Relaxed structures from a DFT study of Si on Ga's site at the perfect basal screw dislocation in GaN (P63mc)

They can include metastable forms and reference structures, such as a clean host or a free molecule. Learned potentials proposed many of the starting structures, and made any amorphous part.

The defect in the perfect supercell (Ga287N288Si, charge +1), relaxed in r2SCAN:
576
Lattice="16.5425 -15.5511 0 16.5425 15.5511 0 0 0 12.7345" pbc="T T T"
N 18.38 -13.77 0
Ga 14.698 -12.959 0
N 14.706 -11.014 0
N 20.205 -11.041 0
Ga 12.865 -10.371 0
Ga 18.381 -10.369 0
N 12.869 -8.42 0
N 18.381 -8.425 0
N 23.893 -8.421 0
Ga 9.192 -7.781 0
Ga 14.707 -7.783 0
Ga 20.218 -7.779 0
N 9.19 -5.826 0
N 14.706 -5.831 0
N 20.218 -5.829 0
N 25.732 -5.828 0
Ga 7.355 -5.19 0
Ga 12.868 -5.189 0
Ga 18.381 -5.186 0
Ga 23.893 -5.189 0
N 7.35 -3.234 0
N 12.866 -3.236 0
N 18.381 -3.235 0
N 23.895 -3.236 0
N 29.412 -3.235 0
Ga 3.656 -2.605 0
Ga 9.192 -2.598 0
Ga 14.705 -2.596 0
Ga 20.219 -2.595 0
Ga 25.732 -2.597 0
N 3.518 -0.594 0
N 9.18 -0.643 0
N 14.703 -0.643 0
N 20.22 -0.642 0
N 25.737 -0.644 0
N 31.25 -0.646 0
Si 1.838 -0.007 0
Ga 7.348 -0.002 0
Ga 12.865 -0.004 0
Ga 18.381 -0.003 0
Ga 23.896 -0.005 0
Ga 29.403 -0.004 0
N 7.348 1.948 0
N 12.864 1.949 0
N 23.897 1.949 0
N 29.412 1.947 0
N 18.381 1.951 0
Ga 3.683 2.567 0
Ga 9.191 2.588 0
Ga 14.704 2.588 0
Ga 20.219 2.588 0
Ga 25.733 2.587 0
N 9.187 4.54 0
N 14.703 4.542 0
N 20.219 4.544 0
N 25.735 4.541 0
Ga 7.352 5.18 0
Ga 12.865 5.18 0
Ga 18.381 5.179 0
Ga 23.896 5.18 0
N 12.866 7.135 0
N 18.381 7.137 0
N 23.895 7.135 0
Ga 9.189 7.77 0
Ga 14.704 7.773 0
Ga 20.221 7.767 0
N 14.707 9.733 0
N 20.22 9.726 0
Ga 18.381 10.341 0
Ga 12.863 10.361 0
N 18.381 12.299 0
Ga 14.7 12.951 0
N 0.999 -0.593 1.457
N 15.628 -13.607 1.588
Ga 17.458 -12.985 1.598
N 11.95 -11.012 1.592
N 17.469 -11.041 1.581
Ga 15.627 -10.378 1.59
Ga 21.135 -10.378 1.591
N 10.112 -8.419 1.592
N 15.628 -8.428 1.591
N 21.134 -8.428 1.589
Ga 11.949 -7.78 1.592
Ga 17.462 -7.779 1.592
Ga 22.974 -7.782 1.591
N 6.431 -5.822 1.592
N 11.948 -5.828 1.592
N 17.462 -5.829 1.591
N 22.974 -5.83 1.592
Ga 10.111 -5.189 1.592
Ga 15.624 -5.188 1.592
Ga 21.137 -5.188 1.592
Ga 26.65 -5.189 1.592
N 4.586 -3.219 1.583
N 10.108 -3.235 1.591
N 15.624 -3.236 1.592
N 21.138 -3.236 1.592
N 26.654 -3.235 1.592
Ga 6.433 -2.599 1.589
Ga 11.948 -2.597 1.592
Ga 17.462 -2.595 1.592
Ga 22.976 -2.596 1.592
Ga 28.489 -2.598 1.592
N 6.401 -0.642 1.578
N 11.943 -0.643 1.591
N 17.461 -0.642 1.592
N 22.978 -0.643 1.592
N 28.496 -0.644 1.592
Ga 4.576 0.003 1.601
Ga 10.107 -0.005 1.591
Ga 15.623 -0.004 1.592
Ga 21.139 -0.004 1.592
Ga 26.653 -0.005 1.592
Ga 32.167 0.003 1.572
N 4.589 1.944 1.592
N 10.106 1.948 1.591
N 26.655 1.948 1.592
N 15.623 1.95 1.592
N 21.139 1.95 1.592
Ga 6.436 2.589 1.591
Ga 11.947 2.588 1.592
Ga 17.461 2.588 1.592
Ga 22.977 2.588 1.592
Ga 28.489 2.588 1.592
N 6.428 4.537 1.591
N 11.945 4.541 1.592
N 17.461 4.544 1.592
N 22.977 4.542 1.592
Ga 10.108 5.179 1.592
Ga 15.622 5.179 1.592
Ga 21.139 5.179 1.592
Ga 26.653 5.179 1.592
N 10.108 7.132 1.592
N 15.622 7.136 1.591
N 21.139 7.136 1.593
Ga 11.946 7.77 1.592
Ga 17.46 7.768 1.594
Ga 22.977 7.772 1.592
N 11.947 9.725 1.592
N 17.461 9.726 1.593
Ga 15.625 10.365 1.592
Ga 21.138 10.364 1.59
N 15.636 12.332 1.589
Ga 17.471 12.946 1.575
N 18.382 -13.608 3.181
Ga 14.704 -12.962 3.186
N 14.709 -11.014 3.182
N 20.218 -11.015 3.184
Ga 12.868 -10.371 3.183
Ga 18.381 -10.378 3.181
N 12.869 -8.42 3.183
N 18.379 -8.428 3.181
N 23.892 -8.42 3.183
Ga 9.192 -7.781 3.184
Ga 14.706 -7.781 3.183
Ga 20.217 -7.783 3.182
N 9.19 -5.826 3.183
N 14.706 -5.83 3.183
N 20.218 -5.831 3.183
N 25.732 -5.827 3.184
Ga 7.354 -5.189 3.184
Ga 12.868 -5.189 3.184
Ga 18.381 -5.187 3.184
Ga 23.893 -5.189 3.183
N 7.347 -3.233 3.18
N 12.866 -3.236 3.184
N 18.381 -3.235 3.184
N 23.896 -3.236 3.183
N 29.415 -3.233 3.182
Ga 3.679 -2.6 3.187
Ga 9.19 -2.598 3.182
Ga 14.705 -2.596 3.184
Ga 20.219 -2.595 3.184
Ga 25.733 -2.597 3.184
N 3.674 -0.646 3.184
N 9.178 -0.644 3.179
N 14.702 -0.643 3.184
N 20.22 -0.642 3.184
N 25.737 -0.644 3.184
N 31.277 -0.642 3.167
Ga 1.855 0.002 3.176
Ga 7.342 -0.006 3.179
Ga 12.865 -0.004 3.183
Ga 18.381 -0.003 3.184
Ga 23.896 -0.005 3.184
Ga 29.419 -0.006 3.178
N 7.346 1.946 3.181
N 12.864 1.949 3.183
N 23.897 1.949 3.184
N 29.416 1.946 3.182
N 18.381 1.951 3.184
Ga 3.679 2.592 3.189
Ga 9.189 2.586 3.183
Ga 14.704 2.588 3.184
Ga 20.219 2.588 3.184
Ga 25.734 2.587 3.184
N 9.186 4.539 3.183
N 14.703 4.543 3.184
N 20.219 4.543 3.184
N 25.735 4.54 3.184
Ga 7.351 5.179 3.184
Ga 12.865 5.179 3.184
Ga 18.381 5.179 3.184
Ga 23.896 5.179 3.184
N 12.866 7.134 3.184
N 18.381 7.136 3.184
N 23.896 7.134 3.183
Ga 9.189 7.771 3.184
Ga 14.703 7.772 3.183
Ga 20.219 7.773 3.183
N 14.706 9.73 3.181
N 20.217 9.733 3.182
Ga 12.865 10.362 3.183
Ga 18.379 10.365 3.182
N 18.376 12.333 3.173
Ga 14.707 12.952 3.184
N 15.626 -13.603 4.775
Ga 17.46 -12.963 4.779
N 11.952 -11.012 4.775
N 17.463 -11.015 4.774
Ga 15.624 -10.371 4.776
Ga 21.139 -10.37 4.777
N 10.112 -8.419 4.775
N 15.625 -8.421 4.775
N 21.136 -8.421 4.775
Ga 11.949 -7.78 4.775
Ga 17.462 -7.781 4.775
Ga 22.975 -7.779 4.775
N 6.434 -5.826 4.775
N 11.948 -5.827 4.775
N 17.462 -5.83 4.775
N 22.975 -5.828 4.776
Ga 10.111 -5.189 4.775
Ga 15.624 -5.188 4.775
Ga 21.137 -5.188 4.775
Ga 26.651 -5.189 4.775
N 4.593 -3.235 4.775
N 10.107 -3.235 4.774
N 15.623 -3.236 4.775
N 21.138 -3.236 4.775
N 26.655 -3.235 4.775
Ga 6.435 -2.599 4.776
Ga 11.947 -2.597 4.775
Ga 17.461 -2.596 4.776
Ga 22.976 -2.596 4.776
Ga 28.492 -2.598 4.775
N 0.923 -0.642 4.754
N 6.428 -0.645 4.774
N 11.942 -0.643 4.774
N 17.461 -0.642 4.776
N 22.979 -0.643 4.776
N 28.504 -0.644 4.771
Ga 4.597 -0.005 4.78
Ga 10.105 -0.006 4.773
Ga 15.622 -0.004 4.776
Ga 21.139 -0.004 4.776
Ga 26.658 -0.005 4.774
Ga 32.168 -0.001 4.774
N 4.593 1.946 4.775
N 10.105 1.947 4.774
N 21.139 1.95 4.776
N 26.657 1.947 4.775
N 15.622 1.95 4.776
Ga 6.434 2.588 4.776
Ga 11.946 2.587 4.775
Ga 17.461 2.588 4.776
Ga 22.977 2.588 4.776
Ga 28.492 2.586 4.775
N 6.431 4.538 4.775
N 11.945 4.54 4.775
N 17.461 4.543 4.776
N 22.977 4.542 4.776
Ga 10.108 5.179 4.775
Ga 15.623 5.18 4.775
Ga 21.139 5.18 4.775
Ga 26.654 5.179 4.775
N 10.107 7.132 4.775
N 15.623 7.136 4.775
N 21.138 7.136 4.775
Ga 11.946 7.77 4.775
Ga 17.462 7.772 4.775
Ga 22.978 7.77 4.776
N 11.948 9.725 4.775
N 17.463 9.731 4.774
Ga 15.622 10.361 4.776
Ga 21.14 10.36 4.776
N 15.625 12.318 4.775
Ga 17.459 12.952 4.775
N 18.38 -13.607 6.367
Ga 14.704 -12.962 6.367
N 14.707 -11.012 6.367
N 20.218 -11.013 6.367
Ga 12.867 -10.371 6.367
Ga 18.382 -10.371 6.367
N 12.868 -8.42 6.367
N 18.38 -8.421 6.367
N 23.893 -8.42 6.367
Ga 9.193 -7.781 6.367
Ga 14.705 -7.779 6.367
Ga 20.218 -7.779 6.367
N 9.191 -5.827 6.367
N 14.705 -5.828 6.367
N 20.218 -5.828 6.367
N 25.733 -5.827 6.367
Ga 7.355 -5.191 6.367
Ga 12.867 -5.188 6.367
Ga 18.381 -5.188 6.367
Ga 23.894 -5.188 6.367
N 7.35 -3.236 6.367
N 12.865 -3.235 6.367
N 18.38 -3.236 6.367
N 23.897 -3.235 6.367
N 29.411 -3.235 6.367
Ga 3.677 -2.6 6.367
Ga 9.191 -2.598 6.367
Ga 14.704 -2.596 6.367
Ga 20.219 -2.596 6.367
Ga 25.735 -2.597 6.367
N 3.672 -0.645 6.367
N 9.186 -0.645 6.367
N 14.701 -0.643 6.367
N 20.219 -0.643 6.367
N 25.742 -0.643 6.367
N 31.257 -0.644 6.367
Ga 1.839 -0.006 6.367
Ga 7.353 -0.006 6.367
Ga 12.863 -0.005 6.367
Ga 18.381 -0.004 6.367
Ga 23.899 -0.005 6.367
Ga 29.413 -0.005 6.367
N 7.349 1.946 6.367
N 12.863 1.949 6.367
N 23.898 1.949 6.367
N 29.413 1.947 6.367
N 18.381 1.951 6.367
Ga 3.676 2.589 6.367
Ga 9.19 2.587 6.367
Ga 14.703 2.588 6.367
Ga 20.219 2.588 6.367
Ga 25.736 2.586 6.367
N 9.188 4.539 6.367
N 14.703 4.543 6.367
N 20.219 4.544 6.367
N 25.736 4.54 6.367
Ga 7.352 5.179 6.367
Ga 12.864 5.179 6.367
Ga 18.38 5.18 6.367
Ga 23.897 5.178 6.367
N 12.865 7.133 6.367
N 18.38 7.137 6.367
N 23.897 7.133 6.367
Ga 9.189 7.771 6.367
Ga 14.703 7.77 6.367
Ga 20.219 7.77 6.367
N 14.705 9.726 6.367
N 20.218 9.727 6.367
Ga 12.865 10.361 6.367
Ga 18.381 10.362 6.367
N 18.379 12.321 6.367
Ga 14.704 12.952 6.367
N 15.626 -13.604 7.96
Ga 17.46 -12.963 7.956
N 11.952 -11.012 7.96
N 17.463 -11.015 7.961
Ga 15.624 -10.371 7.959
Ga 21.139 -10.37 7.958
N 10.112 -8.419 7.959
N 15.625 -8.421 7.959
N 21.136 -8.421 7.96
Ga 11.949 -7.78 7.959
Ga 17.462 -7.781 7.96
Ga 22.975 -7.779 7.959
N 6.434 -5.826 7.959
N 11.948 -5.827 7.959
N 17.462 -5.83 7.96
N 22.975 -5.828 7.959
Ga 10.111 -5.189 7.959
Ga 15.624 -5.188 7.959
Ga 21.137 -5.188 7.959
Ga 26.651 -5.189 7.959
N 4.593 -3.235 7.96
N 10.107 -3.235 7.96
N 15.623 -3.236 7.959
N 21.138 -3.236 7.959
N 26.655 -3.235 7.96
Ga 6.435 -2.599 7.959
Ga 11.947 -2.597 7.96
Ga 17.461 -2.596 7.959
Ga 22.976 -2.596 7.959
Ga 28.492 -2.598 7.96
N 0.923 -0.642 7.981
N 6.428 -0.645 7.96
N 11.942 -0.643 7.96
N 17.461 -0.642 7.959
N 22.979 -0.643 7.958
N 28.504 -0.644 7.963
Ga 4.597 -0.005 7.954
Ga 10.105 -0.006 7.961
Ga 15.622 -0.004 7.959
Ga 21.139 -0.004 7.958
Ga 26.658 -0.005 7.961
Ga 32.168 -0.001 7.96
N 4.593 1.946 7.959
N 10.105 1.947 7.96
N 21.139 1.95 7.959
N 26.657 1.947 7.96
N 15.622 1.95 7.959
Ga 6.434 2.588 7.958
Ga 11.946 2.587 7.959
Ga 17.461 2.588 7.959
Ga 22.977 2.588 7.959
Ga 28.492 2.586 7.959
N 6.431 4.538 7.959
N 11.945 4.54 7.959
N 17.461 4.543 7.959
N 22.977 4.542 7.959
Ga 10.108 5.179 7.959
Ga 15.623 5.18 7.959
Ga 21.139 5.18 7.959
Ga 26.654 5.179 7.959
N 10.107 7.132 7.959
N 15.623 7.136 7.96
N 21.138 7.136 7.96
Ga 11.946 7.77 7.959
Ga 17.462 7.772 7.959
Ga 22.978 7.77 7.959
N 11.948 9.725 7.96
N 17.463 9.731 7.961
Ga 15.622 10.361 7.958
Ga 21.14 10.36 7.958
N 15.625 12.318 7.959
Ga 17.459 12.952 7.96
Ga 14.704 -12.962 9.548
Ga 3.679 -2.6 9.547
Ga 3.679 2.592 9.545
N 18.382 -13.608 9.553
N 14.709 -11.014 9.553
N 20.218 -11.015 9.55
Ga 12.868 -10.371 9.552
Ga 18.381 -10.378 9.553
N 12.869 -8.42 9.551
N 18.379 -8.428 9.554
N 23.892 -8.42 9.552
Ga 9.192 -7.781 9.551
Ga 14.706 -7.781 9.552
Ga 20.217 -7.783 9.552
N 9.19 -5.826 9.551
N 14.706 -5.83 9.552
N 20.218 -5.831 9.552
N 25.732 -5.827 9.551
Ga 7.354 -5.189 9.551
Ga 12.868 -5.189 9.551
Ga 18.381 -5.187 9.551
Ga 23.893 -5.189 9.551
N 7.347 -3.233 9.554
N 12.866 -3.236 9.551
N 18.381 -3.235 9.551
N 23.896 -3.236 9.551
N 29.415 -3.233 9.553
Ga 9.19 -2.598 9.552
Ga 14.705 -2.596 9.551
Ga 20.219 -2.595 9.551
Ga 25.733 -2.597 9.551
N 3.674 -0.646 9.551
N 9.178 -0.644 9.556
N 14.702 -0.643 9.551
N 20.22 -0.642 9.55
N 25.737 -0.644 9.55
N 31.277 -0.642 9.567
Ga 1.855 0.002 9.558
Ga 7.342 -0.006 9.555
Ga 12.865 -0.004 9.551
Ga 18.381 -0.003 9.55
Ga 23.896 -0.005 9.55
Ga 29.419 -0.006 9.556
N 7.346 1.945 9.553
N 12.864 1.949 9.551
N 23.897 1.949 9.551
N 29.416 1.946 9.553
N 18.381 1.951 9.551
Ga 9.189 2.586 9.551
Ga 14.704 2.588 9.551
Ga 20.219 2.588 9.55
Ga 25.734 2.587 9.55
N 9.186 4.539 9.552
N 14.703 4.543 9.551
N 20.219 4.543 9.551
N 25.735 4.54 9.551
Ga 7.351 5.179 9.551
Ga 12.865 5.179 9.551
Ga 18.381 5.179 9.55
Ga 23.896 5.179 9.551
N 12.866 7.134 9.551
N 18.381 7.136 9.55
N 23.896 7.134 9.552
Ga 9.189 7.771 9.551
Ga 14.703 7.772 9.551
Ga 20.219 7.773 9.551
N 14.706 9.73 9.553
N 20.217 9.733 9.553
Ga 12.865 10.362 9.551
Ga 18.379 10.365 9.553
N 18.376 12.333 9.561
Ga 14.707 12.952 9.55
N 15.628 -13.607 11.146
Ga 17.458 -12.985 11.136
N 11.95 -11.012 11.143
Ga 15.627 -10.378 11.144
Ga 21.135 -10.378 11.144
N 10.112 -8.419 11.143
N 15.628 -8.428 11.143
N 21.134 -8.428 11.146
Ga 11.949 -7.78 11.143
Ga 17.462 -7.779 11.143
Ga 22.974 -7.782 11.143
N 6.431 -5.822 11.143
N 11.948 -5.828 11.143
N 17.462 -5.829 11.143
N 22.974 -5.83 11.143
Ga 10.111 -5.189 11.143
Ga 15.624 -5.188 11.143
Ga 21.137 -5.188 11.142
Ga 26.65 -5.189 11.143
N 10.108 -3.235 11.143
N 15.624 -3.236 11.143
N 21.138 -3.236 11.143
N 26.654 -3.235 11.143
Ga 6.433 -2.599 11.146
Ga 11.948 -2.597 11.143
Ga 17.462 -2.595 11.143
Ga 22.976 -2.596 11.143
Ga 28.489 -2.598 11.142
N 11.943 -0.643 11.143
N 17.461 -0.642 11.143
N 22.978 -0.643 11.142
N 28.496 -0.644 11.142
Ga 4.576 0.003 11.133
Ga 10.107 -0.005 11.144
Ga 15.623 -0.004 11.143
Ga 21.139 -0.004 11.143
Ga 26.653 -0.005 11.142
N 4.588 1.944 11.143
N 10.106 1.948 11.143
N 26.655 1.948 11.143
N 15.623 1.95 11.143
N 21.139 1.95 11.143
Ga 6.436 2.589 11.143
Ga 11.947 2.588 11.143
Ga 17.461 2.588 11.143
Ga 22.977 2.588 11.143
Ga 28.489 2.588 11.142
N 6.428 4.537 11.144
N 11.945 4.541 11.143
N 17.461 4.544 11.143
N 22.977 4.542 11.143
Ga 10.108 5.179 11.143
Ga 15.622 5.179 11.143
Ga 21.139 5.179 11.142
Ga 26.653 5.179 11.143
N 10.108 7.132 11.143
N 15.622 7.136 11.143
N 21.139 7.136 11.142
Ga 11.946 7.77 11.142
Ga 17.46 7.768 11.141
Ga 22.977 7.772 11.142
N 11.947 9.725 11.143
N 17.461 9.726 11.141
Ga 15.625 10.365 11.143
Ga 21.138 10.364 11.145
N 15.636 12.332 11.145
N 17.469 -11.041 11.154
N 4.586 -3.219 11.152
N 6.401 -0.642 11.156
Ga 32.167 0.003 11.163
Ga 17.471 12.946 11.16
N 0.999 -0.593 11.277
